Relaxed structures from a DFT study of these cases:
- a regular Si-Si bond with added 2 H near the interface of SiO2 on Si(001) (model 2)
- a regular Si-Si bond near the interface of SiO2 on Si(001) (model 2)

They can include metastable forms and reference structures, such as a clean host or a free molecule. Learned potentials proposed many of the starting structures, and made any amorphous part.

A periodic cell (H8O84Si167, charge +1, net moment 1 μB), relaxed in r2SCAN:
259
Lattice="12.1738 0 0 0 12.1738 0 0.0833 -0.0539 29.9199" pbc="T T T"
H 12.13 8.178 0.062
Si 9.07 6.943 0.193
Si 7.031 10.749 0.527
Si 4.114 5.24 0.656
O 7.855 7.926 0.658
Si 0.934 0.408 0.819
O 8.606 5.567 0.914
H 3.531 1.227 1.093
Si 10.069 3.003 1.087
O 3.853 6.787 1.059
Si 11.161 7.749 1.085
O 2.036 11.415 1.148
Si 4.917 1.756 1.201
Si 0.032 4.092 1.214
Si 10.906 11.642 1.255
Si 7.311 8.839 1.923
O 2.97 9.086 1.895
Si 6.142 0.046 2.203
Si 8.731 4.584 2.218
Si 1.131 2.329 2.301
Si 4.735 3.748 2.361
Si 3.532 7.637 2.412
Si 9.911 1.143 2.479
Si 12.048 6.06 2.458
Si 10.98 9.647 2.457
Si 2.503 10.554 2.455
Si 6.734 4.261 3.526
Si 5.584 7.989 3.506
Si 7.919 0.654 3.634
Si 9.018 9.181 3.62
Si 4.35 11.488 3.612
Si 2.957 2.994 3.675
Si 1.782 6.658 3.707
Si 10.264 5.448 3.816
Si 0.617 10.213 3.829
Si 11.638 1.807 3.872
Si 6.119 6.11 4.89
Si 3.668 1.149 4.975
Si 7.296 2.468 4.99
Si 2.384 4.819 5.049
Si 9.624 7.337 5.035
Si 4.926 9.7 5.011
Si 8.476 10.984 5.016
Si 0.031 12.095 5.127
Si 10.96 3.646 5.157
Si 1.208 8.413 5.161
Si 4.276 5.465 6.309
Si 1.88 0.555 6.414
Si 5.474 1.819 6.352
Si 9.097 3.025 6.426
Si 7.838 6.69 6.403
Si 11.479 7.875 6.43
Si 3.084 9.079 6.4
Si 6.689 10.351 6.407
Si 10.319 11.533 6.406
Si 0.604 4.257 6.485
Si 6.08 -0.001 7.744
Si 4.861 3.644 7.72
Si 3.659 7.253 7.744
Si 9.727 1.185 7.766
Si 1.234 2.383 7.774
Si 8.487 4.862 7.764
Si 12.129 6.076 7.812
Si 7.257 8.513 7.765
Si 10.915 9.713 7.776
Si 2.456 10.899 7.766
Si 7.912 0.574 9.115
Si 11.571 1.771 9.13
Si 3.041 3.027 9.124
Si 6.665 4.239 9.123
Si 1.805 6.707 9.122
Si 5.436 7.905 9.133
Si 9.085 9.102 9.122
Si 0.596 10.323 9.111
Si 4.266 11.557 9.11
Si 10.301 5.45 9.155
Si 3.64 1.176 10.485
Si 7.28 2.385 10.463
Si 10.936 3.597 10.477
Si 2.406 4.866 10.464
Si 6.074 6.084 10.474
Si 9.71 7.3 10.49
Si 1.187 8.522 10.506
Si 4.833 9.74 10.488
Si 8.508 10.922 10.487
Si 12.174 12.114 10.517
Si 5.466 1.767 11.84
Si 9.102 2.963 11.824
Si 0.571 4.264 11.829
Si 4.233 5.478 11.813
Si 7.884 6.714 11.843
Si 6.665 10.358 11.826
Si 1.84 0.546 11.886
Si 11.515 7.926 11.867
Si 2.995 9.187 11.861
Si 10.345 11.467 11.873
Si 1.235 2.428 13.139
Si 4.871 3.624 13.13
Si 8.49 4.83 13.111
Si 3.618 7.33 13.131
Si 9.687 1.105 13.186
Si 12.07 6.082 13.192
Si 7.312 8.582 13.192
Si 6.022 12.116 13.251
Si 10.949 9.688 13.352
Si 2.403 10.92 13.379
Si 11.574 1.748 14.415
Si 1.76 6.75 14.434
Si 3.076 3.015 14.497
Si 6.684 4.234 14.483
Si 10.218 5.447 14.548
Si 5.452 7.958 14.458
Si 7.857 0.511 14.594
Si 9.071 9.153 14.698
Si 4.273 11.492 14.748
Si 0.571 10.317 14.818
Si 10.923 3.536 15.727
Si 2.527 4.958 15.679
Si 6.17 6.146 15.736
Si 7.389 2.445 15.828
Si 9.15 7.098 15.889
Si 12.146 0.139 16.019
Si 3.676 1.266 15.967
Si 1.313 8.387 16.077
Si 4.962 9.587 16.101
Si 8.501 10.99 16.157
O 7.632 6.62 16.379
Si 0.588 4.342 16.867
Si 4.163 6.034 17.039
H 9.878 7.299 17.144
Si 10.106 0.277 17.245
Si 5.58 1.987 17.199
Si 9.331 2.58 17.183
Si 1.814 0.854 17.348
Si 3.369 8.31 17.309
O 11.964 5.681 17.418
Si 6.808 9.962 17.555
Si 0.371 7.131 17.854
O 5.324 3.335 18.071
O 6.096 0.861 18.241
H 2.19 11.867 18.195
Si 1.478 2.943 18.493
O 9.126 3.342 18.641
Si 4.268 4.395 18.694
H 1.544 6.795 18.694
O 11.396 7.792 18.745
O 3.161 8.679 18.909
O 2.896 3.583 19.007
O 10.195 10.09 18.988
Si 6.053 11.619 19.012
Si 7.302 8.406 19.396
Si 10.579 11.619 19.367
O 6.311 7.1 19.48
O 8.869 7.941 19.563
Si 10.34 8.617 19.612
O 4.557 11.443 19.612
O 0.48 2.919 19.766
O 12.135 11.75 19.851
O 4.866 4.95 20.087
Si 8.922 3.168 20.246
O 7.092 11.655 20.257
O 7.957 1.907 20.515
Si 3.034 8.42 20.514
Si 5.41 6.369 20.638
H 6.964 9.209 20.591
O 9.676 12.084 20.632
O 2.379 0.075 20.818
O 10.338 2.849 20.946
O 1.51 8.054 20.936
Si 8.176 0.39 21.029
O 8.255 4.458 20.966
O 4.122 7.302 20.981
Si 3.722 11.344 20.991
O 11.031 8.778 21.06
Si 0.805 -0.03 21.192
Si 11.924 2.766 21.192
O 3.364 9.8 21.27
O 0.22 1.346 21.8
O 11.815 6.451 21.78
Si 0.105 7.997 21.752
O 6.339 5.99 21.917
O 0.143 3.91 22.239
O 4.626 11.832 22.227
Si 7.357 4.775 22.294
O 0.696 11.003 22.304
H 8.008 0.268 22.478
O 6.587 3.413 22.738
Si 12.048 5.338 22.919
O 0.21 8.665 23.231
O 8.263 5.21 23.569
Si 0.092 10.247 23.583
O 1.186 5.798 23.72
Si 4.634 0.057 23.79
O 4.973 1.625 23.834
O 10.744 10.763 23.784
O 10.827 5.349 23.961
Si 6.152 2.671 24.114
O 3.175 11.927 24.42
Si 9.461 4.805 24.59
O 5.747 11.43 24.628
O 9.616 3.194 24.72
O 7.388 1.876 24.812
O 8.24 10.664 24.777
O 5.6 6.394 24.943
O 6.347 8.907 24.944
O 0.981 10.559 24.904
O 3.263 5.182 25.013
Si 9.763 11.113 25.023
O 5.578 3.793 25.113
O 9.714 0.555 25.228
Si 1.68 5.393 25.187
Si 6.758 10.415 25.346
Si 8.889 1.937 25.429
Si 4.773 5.122 25.502
Si 2.42 11.008 25.506
O 0.983 3.973 25.595
Si 6.067 7.629 25.872
O 3.329 9.723 25.883
O 9.232 5.471 26.054
O 1.32 6.606 26.205
O 10.343 10.193 26.219
O 2.924 2.465 26.568
O 7.404 7.255 26.702
O 0.466 1.552 26.817
Si 1.385 2.912 26.761
O 4.891 7.939 26.938
O 2.197 11.778 26.908
O 8.809 2.248 27.013
O 6.694 10.55 26.98
O 4.753 5.196 27.121
H 3.634 2.677 27.185
Si 8.301 6.033 27.252
Si 3.75 9.013 27.285
O 12.044 8.499 27.491
Si 1.121 7.431 27.586
Si 11.159 9.874 27.564
Si 0.928 0.236 27.676
O 7.329 4.827 27.756
O 2.451 8.3 27.931
O 12.043 11.203 27.862
O 5.447 2.938 28.074
O 1.13 3.701 28.135
Si 5.793 4.53 28.147
O 5.521 0.31 28.252
O 4.427 10.076 28.32
Si 5.843 10.883 28.344
O 9.292 0.151 28.483
Si 8.896 1.724 28.521
O 9.17 6.597 28.508
O 0.942 6.288 28.743
O 10.027 9.785 28.752
Si 5.882 1.69 29.025
O 1.278 0.756 29.177
O 7.476 1.831 29.283
Si 1.322 4.788 29.289
O 9.901 2.636 29.399
O 5.509 5.132 29.615
Si 9.403 11.09 29.565
O 2.894 4.703 29.74

A periodic cell (H8O84Si167), relaxed in r2SCAN:
259
Lattice="12.1738 0 0 0 12.1738 0 0.0833 -0.0539 29.9199" pbc="T T T"
H 12.124 8.186 0.054
Si 9.067 6.95 0.196
Si 7.033 10.752 0.541
O 7.852 7.938 0.647
Si 4.104 5.244 0.665
Si 0.933 0.416 0.822
O 8.599 5.58 0.92
H 3.525 1.23 1.109
Si 10.058 3.011 1.085
O 3.853 6.796 1.051
Si 11.161 7.757 1.084
O 2.041 11.425 1.137
Si 4.91 1.759 1.214
Si 0.022 4.095 1.216
Si 10.909 11.65 1.258
Si 7.316 8.842 1.929
O 2.98 9.1 1.878
Si 6.144 0.055 2.211
Si 8.729 4.593 2.223
Si 1.129 2.337 2.302
Si 4.732 3.756 2.368
Si 3.534 7.649 2.406
Si 2.508 10.564 2.448
Si 9.915 1.154 2.478
Si 12.05 6.068 2.456
Si 10.989 9.656 2.458
Si 6.734 4.272 3.527
Si 5.584 8 3.494
Si 7.924 0.664 3.632
Si 9.027 9.187 3.613
Si 4.348 11.496 3.61
Si 2.953 3.004 3.679
Si 1.79 6.675 3.698
Si 10.268 5.458 3.813
Si 0.63 10.223 3.822
Si 11.639 1.813 3.875
Si 6.123 6.127 4.886
Si 3.671 1.161 4.973
Si 7.301 2.479 4.987
Si 2.384 4.838 5.046
Si 9.633 7.349 5.036
Si 4.933 9.711 5.008
Si 8.485 10.993 5.01
Si 0.041 12.105 5.125
Si 10.962 3.656 5.154
Si 1.215 8.428 5.161
Si 5.479 1.83 6.347
Si 4.285 5.481 6.299
Si 1.887 0.56 6.416
Si 9.102 3.034 6.423
Si 7.85 6.701 6.395
Si 11.493 7.886 6.425
Si 3.096 9.09 6.395
Si 6.698 10.358 6.397
Si 10.326 11.539 6.398
Si 0.608 4.269 6.48
Si 6.09 0.01 7.732
Si 4.873 3.663 7.708
Si 3.671 7.269 7.739
Si 9.729 1.193 7.759
Si 1.238 2.396 7.767
Si 8.49 4.874 7.761
Si 12.132 6.087 7.811
Si 7.272 8.527 7.758
Si 10.926 9.726 7.772
Si 2.476 10.913 7.769
Si 7.913 0.58 9.11
Si 11.572 1.778 9.119
Si 3.056 3.046 9.104
Si 6.676 4.249 9.121
Si 1.821 6.715 9.113
Si 5.46 7.91 9.122
Si 9.099 9.114 9.117
Si 0.608 10.331 9.104
Si 4.288 11.564 9.112
Si 10.31 5.459 9.15
Si 3.662 1.208 10.466
Si 7.281 2.39 10.46
Si 10.935 3.601 10.468
Si 2.422 4.878 10.454
Si 6.085 6.096 10.476
Si 9.714 7.312 10.485
Si 1.206 8.534 10.496
Si 4.873 9.746 10.482
Si 8.521 10.937 10.486
Si 12.182 12.128 10.505
Si 1.853 0.592 11.844
Si 5.472 1.782 11.849
Si 9.106 2.958 11.814
Si 0.584 4.267 11.801
Si 4.251 5.485 11.813
Si 7.903 6.717 11.849
Si 3.03 9.192 11.836
Si 6.7 10.345 11.844
Si 11.528 7.933 11.853
Si 10.355 11.484 11.872
Si 1.239 2.452 13.135
Si 8.483 4.817 13.101
Si 3.639 7.344 13.123
Si 9.706 1.124 13.197
Si 4.876 3.642 13.155
Si 12.077 6.075 13.157
Si 7.358 8.574 13.231
Si 6.034 12.117 13.243
Si 10.976 9.704 13.336
Si 2.447 10.978 13.291
Si 11.586 1.796 14.435
Si 1.757 6.765 14.391
Si 3.067 3.045 14.505
Si 6.705 4.24 14.506
Si 10.232 5.415 14.506
Si 5.477 7.955 14.472
Si 7.87 0.489 14.579
Si 9.147 9.114 14.748
Si 0.64 10.394 14.701
Si 4.265 11.513 14.724
Si 2.496 4.997 15.681
Si 7.388 2.412 15.822
Si 10.93 3.56 15.797
Si 6.227 6.168 15.768
Si 1.284 8.479 15.943
Si 12.169 0.144 15.974
Si 3.669 1.282 15.961
Si 9.276 7.046 15.951
Si 4.871 9.584 16.079
Si 8.498 10.956 16.143
O 7.707 6.631 16.406
H 12.218 8.157 16.704
Si 0.581 4.463 16.933
Si 4.159 6.052 17.02
Si 10.128 0.215 17.203
Si 5.569 2.005 17.192
Si 9.315 2.489 17.192
Si 1.798 0.889 17.333
Si 3.255 8.276 17.292
Si 6.719 10.007 17.509
O 12.088 5.844 17.562
Si 10.557 6.363 17.825
O 5.319 3.394 18.003
H 2.17 11.924 18.212
O 6.051 0.947 18.327
H 9.739 5.226 18.294
Si 1.463 2.981 18.484
O 8.996 3.073 18.709
Si 4.254 4.415 18.67
O 3.033 8.581 18.896
O 10.414 9.993 18.903
O 2.901 3.578 19
O 10.737 7.401 19.043
Si 6.018 11.654 18.989
Si 10.652 11.552 19.304
O 6.294 7.106 19.494
Si 7 8.592 19.478
O 4.537 11.434 19.617
O 0.49 2.921 19.78
Si 10.135 8.675 19.787
O 12.175 11.786 19.845
O 8.544 8.496 20.01
O 4.863 4.936 20.074
O 7.103 11.601 20.195
Si 8.883 3.042 20.326
Si 2.965 8.367 20.504
H 6.235 9.315 20.517
Si 5.384 6.356 20.634
O 9.691 11.944 20.558
O 7.988 1.787 20.789
O 2.395 0.087 20.867
O 1.454 7.975 20.941
O 10.347 2.84 20.963
O 8.205 4.374 20.963
O 4.082 7.275 20.977
Si 3.706 11.306 20.993
Si 8.212 0.212 21.057
O 11.015 8.848 21.126
Si 0.813 -0.015 21.207
Si 11.931 2.772 21.201
O 3.285 9.77 21.223
O 0.23 1.359 21.823
O 11.713 6.471 21.834
Si 0.062 7.996 21.776
O 6.322 5.977 21.909
O 0.138 3.931 22.239
O 4.634 11.726 22.242
Si 7.324 4.75 22.288
O 0.678 11.014 22.313
H 8.07 12.071 22.478
O 6.526 3.417 22.755
Si 12.014 5.343 22.939
O 0.226 8.669 23.25
O 8.254 5.188 23.547
Si 0.082 10.25 23.591
O 1.158 5.816 23.724
Si 4.628 0.009 23.788
O 4.953 1.581 23.798
O 10.728 10.754 23.792
O 10.814 5.313 24.004
Si 6.108 2.644 24.113
O 3.166 11.9 24.418
Si 9.429 4.783 24.594
O 9.575 3.171 24.722
O 5.738 11.412 24.656
O 7.35 1.853 24.806
O 8.227 10.622 24.79
O 0.96 10.571 24.919
O 3.245 5.203 25.005
O 5.609 6.353 24.961
O 6.321 8.882 24.955
Si 9.744 11.095 25.031
O 5.515 3.744 25.127
O 9.675 0.537 25.231
Si 1.662 5.406 25.187
Si 8.848 1.916 25.432
Si 6.746 10.386 25.365
Si 4.747 5.096 25.511
Si 2.405 11.003 25.517
O 0.971 3.982 25.593
Si 6.047 7.603 25.885
O 3.304 9.713 25.9
O 9.187 5.455 26.051
O 1.307 6.615 26.21
O 10.334 10.186 26.228
O 2.922 2.49 26.535
O 7.381 7.251 26.726
O 0.463 1.558 26.813
Si 1.38 2.919 26.755
O 4.857 7.911 26.934
O 2.196 11.79 26.912
O 8.769 2.235 27.014
O 6.69 10.524 26.997
O 4.723 5.171 27.128
H 3.621 2.63 27.184
Si 8.277 6.022 27.265
Si 3.734 9 27.299
O 12.033 8.501 27.497
Si 1.106 7.429 27.598
Si 11.152 9.877 27.574
Si 0.921 0.243 27.679
O 7.303 4.814 27.757
O 12.04 11.207 27.857
O 2.435 8.296 27.951
O 5.431 2.918 28.079
O 1.137 3.699 28.134
Si 5.769 4.511 28.154
O 5.514 0.294 28.259
O 4.426 10.056 28.328
Si 5.842 10.867 28.364
O 9.289 0.154 28.486
Si 8.879 1.723 28.527
O 9.159 6.583 28.509
O 0.923 6.279 28.743
O 10.022 9.792 28.76
Si 5.867 1.675 29.038
O 1.271 0.767 29.176
O 7.461 1.822 29.293
Si 1.312 4.783 29.297
O 9.881 2.649 29.392
O 5.495 5.123 29.617
Si 9.4 11.098 29.577
O 2.884 4.709 29.747

A periodic cell (H8O84Si167), relaxed in r2SCAN:
259
Lattice="12.1738 0 0 0 12.1738 0 0.0833 -0.0539 29.9199" pbc="T T T"
H 12.116 8.174 0.053
Si 9.067 6.947 0.211
Si 7.029 10.745 0.533
Si 4.105 5.238 0.664
O 7.847 7.931 0.657
Si 0.936 0.403 0.807
O 8.598 5.573 0.927
H 3.529 1.229 1.097
Si 10.061 3.005 1.086
O 3.844 6.787 1.052
Si 11.161 7.751 1.092
O 2.042 11.414 1.136
Si 4.914 1.756 1.211
Si 0.024 4.094 1.217
Si 10.908 11.64 1.249
Si 7.309 8.839 1.935
O 2.976 9.09 1.882
Si 6.143 0.048 2.207
Si 8.729 4.584 2.228
Si 1.131 2.328 2.292
Si 4.733 3.75 2.369
Si 3.53 7.639 2.41
Si 2.507 10.556 2.449
Si 9.916 1.145 2.474
Si 12.049 6.062 2.463
Si 10.987 9.653 2.46
Si 6.734 4.267 3.534
Si 5.579 7.991 3.498
Si 7.923 0.658 3.631
Si 9.025 9.185 3.615
Si 4.347 11.488 3.609
Si 2.952 2.996 3.677
Si 1.788 6.666 3.705
Si 10.266 5.452 3.818
Si 0.629 10.217 3.823
Si 11.642 1.805 3.868
Si 6.12 6.121 4.895
Si 3.671 1.153 4.973
Si 7.3 2.471 4.991
Si 9.628 7.345 5.039
Si 4.927 9.702 5.009
Si 8.482 10.99 5.013
Si 2.381 4.826 5.051
Si 0.041 12.1 5.124
Si 10.964 3.647 5.154
Si 1.209 8.422 5.163
Si 4.279 5.473 6.307
Si 1.886 0.553 6.415
Si 5.477 1.822 6.351
Si 9.106 3.026 6.425
Si 7.848 6.7 6.403
Si 11.488 7.881 6.429
Si 3.088 9.084 6.398
Si 6.693 10.348 6.395
Si 10.326 11.536 6.399
Si 0.606 4.256 6.488
Si 6.085 -0.005 7.732
Si 4.864 3.653 7.717
Si 3.662 7.265 7.744
Si 9.734 1.187 7.764
Si 1.236 2.38 7.775
Si 8.493 4.867 7.761
Si 12.129 6.082 7.812
Si 7.271 8.528 7.769
Si 10.922 9.724 7.776
Si 2.466 10.907 7.771
Si 7.916 0.559 9.101
Si 11.576 1.76 9.136
Si 3.045 3.038 9.12
Si 6.678 4.239 9.116
Si 1.811 6.714 9.123
Si 5.45 7.912 9.123
Si 9.101 9.117 9.131
Si 0.598 10.33 9.113
Si 4.277 11.56 9.11
Si 10.311 5.454 9.154
Si 7.275 2.363 10.438
Si 3.649 1.191 10.477
Si 10.943 3.595 10.466
Si 2.405 4.876 10.466
Si 6.085 6.091 10.459
Si 9.72 7.31 10.491
Si 1.196 8.538 10.506
Si 4.861 9.752 10.486
Si 8.535 10.942 10.51
Si 12.172 12.107 10.542
Si 5.473 1.763 11.836
Si 9.11 2.911 11.775
Si 0.566 4.278 11.833
Si 4.255 5.477 11.795
Si 7.898 6.71 11.833
Si 3.017 9.2 11.845
Si 6.694 10.358 11.837
Si 1.845 0.576 11.876
Si 11.524 7.939 11.875
Si 10.357 11.464 11.946
Si 8.467 4.762 13.02
Si 1.228 2.451 13.148
Si 4.872 3.623 13.125
Si 3.639 7.338 13.096
Si 9.723 1.143 13.238
Si 12.045 6.096 13.199
Si 7.339 8.582 13.205
Si 2.428 10.959 13.341
Si 6.041 12.121 13.256
Si 10.932 9.647 13.425
Si 6.701 4.236 14.445
Si 1.792 6.759 14.394
Si 5.474 7.948 14.44
Si 11.591 1.865 14.499
Si 3.078 3.033 14.483
Si 10.124 5.431 14.476
Si 7.873 0.518 14.602
Si 4.281 11.505 14.748
Si 9.048 9.05 14.831
Si 0.615 10.373 14.782
Si 2.57 4.987 15.67
Si 6.325 6.188 15.69
Si 7.409 2.464 15.825
Si 10.967 3.7 15.842
Si 8.73 6.82 15.863
H 11.052 7.116 15.949
Si 12.169 0.185 16.032
Si 3.688 1.294 15.959
Si 1.467 8.479 15.99
Si 4.982 9.586 16.09
Si 8.521 10.999 16.172
Si 0.679 4.534 16.997
Si 4.276 6.024 16.987
Si 11.954 7.373 17.093
Si 5.594 2.005 17.186
Si 9.348 2.634 17.193
Si 10.118 0.308 17.254
O 9.253 6.285 17.333
Si 3.428 8.261 17.29
Si 1.827 0.921 17.355
Si 6.813 9.994 17.554
O 0.272 5.961 17.75
O 5.357 3.34 18.087
O 6.056 0.867 18.245
H 8.933 6.669 18.163
O 11.201 8.22 18.236
H 2.188 11.951 18.232
Si 1.51 3.007 18.522
O 9.088 3.349 18.668
Si 4.32 4.424 18.688
O 3.142 8.53 18.895
O 2.937 3.638 19.033
Si 6.045 11.633 19.019
O 9.872 10.212 19.226
Si 7.297 8.468 19.401
Si 10.491 11.698 19.417
O 6.307 7.17 19.523
O 8.852 7.883 19.463
Si 10.279 8.684 19.451
O 4.552 11.395 19.616
O 0.533 2.936 19.816
O 12.068 11.696 19.853
O 4.929 4.973 20.085
Si 8.911 3.214 20.271
O 7.086 11.721 20.264
Si 3.021 8.34 20.499
O 7.895 2.004 20.592
H 7.09 9.264 20.627
O 9.667 0.118 20.683
Si 5.435 6.387 20.669
O 2.343 0.047 20.792
O 11.114 8.609 20.811
O 10.346 2.908 20.944
O 1.527 7.87 20.904
O 8.276 4.52 20.999
O 4.145 7.298 21.039
Si 3.674 11.297 20.966
Si 8.13 0.478 21.064
Si 11.924 2.755 21.209
O 3.262 9.76 21.213
Si 0.767 12.11 21.168
Si 0.097 7.873 21.66
O 0.174 1.305 21.78
O 11.768 6.346 21.774
O 6.356 6.018 21.953
O 4.575 11.754 22.218
O 0.151 3.836 22.323
Si 7.368 4.799 22.327
O 0.676 10.97 22.28
H 7.94 0.307 22.506
O 6.591 3.436 22.761
Si 12.04 5.284 22.95
O 0.131 8.613 23.11
Si 0.068 10.18 23.532
O 8.268 5.223 23.609
O 1.178 5.795 23.721
Si 4.613 0.019 23.768
O 4.982 1.584 23.773
O 10.728 10.716 23.77
O 10.835 5.32 24.009
Si 6.136 2.648 24.104
O 3.154 11.908 24.411
Si 9.46 4.786 24.623
O 5.726 11.396 24.612
O 9.594 3.171 24.72
O 7.367 1.854 24.814
O 0.986 10.45 24.845
O 8.223 10.641 24.759
O 6.343 8.877 24.945
O 3.258 5.199 25.015
O 5.62 6.354 24.954
Si 9.749 11.084 25.008
O 5.523 3.742 25.113
O 9.699 0.529 25.207
Si 1.675 5.396 25.191
Si 6.744 10.392 25.339
Si 8.872 1.909 25.426
Si 4.764 5.096 25.508
Si 2.398 10.959 25.473
O 0.991 3.97 25.599
Si 6.069 7.601 25.878
O 3.334 9.699 25.867
O 9.236 5.441 26.089
O 1.304 6.611 26.201
O 10.325 10.169 26.209
O 2.92 2.445 26.578
O 7.406 7.239 26.711
O 0.46 1.549 26.807
Si 1.383 2.906 26.766
O 4.883 7.913 26.932
O 2.146 11.736 26.865
O 8.8 2.223 27.008
O 6.686 10.541 26.97
O 4.744 5.173 27.124
H 3.632 2.667 27.189
Si 8.298 6.018 27.277
Si 3.749 8.998 27.277
O 12.034 8.498 27.491
Si 1.11 7.428 27.589
Si 11.136 9.866 27.563
Si 0.908 0.223 27.661
O 7.318 4.812 27.765
O 12.006 11.206 27.846
O 2.444 8.298 27.923
O 5.436 2.924 28.079
O 1.126 3.695 28.137
Si 5.782 4.514 28.158
O 5.517 0.299 28.251
O 4.426 10.064 28.305
Si 5.844 10.872 28.346
O 9.282 0.143 28.485
Si 8.888 1.715 28.524
O 9.165 6.589 28.524
O 0.938 6.281 28.737
O 10.006 9.778 28.747
Si 5.872 1.677 29.035
O 1.282 0.734 29.156
O 7.467 1.827 29.28
Si 1.315 4.783 29.296
O 9.89 2.638 29.393
O 5.5 5.127 29.618
Si 9.394 11.085 29.573
O 2.89 4.699 29.737
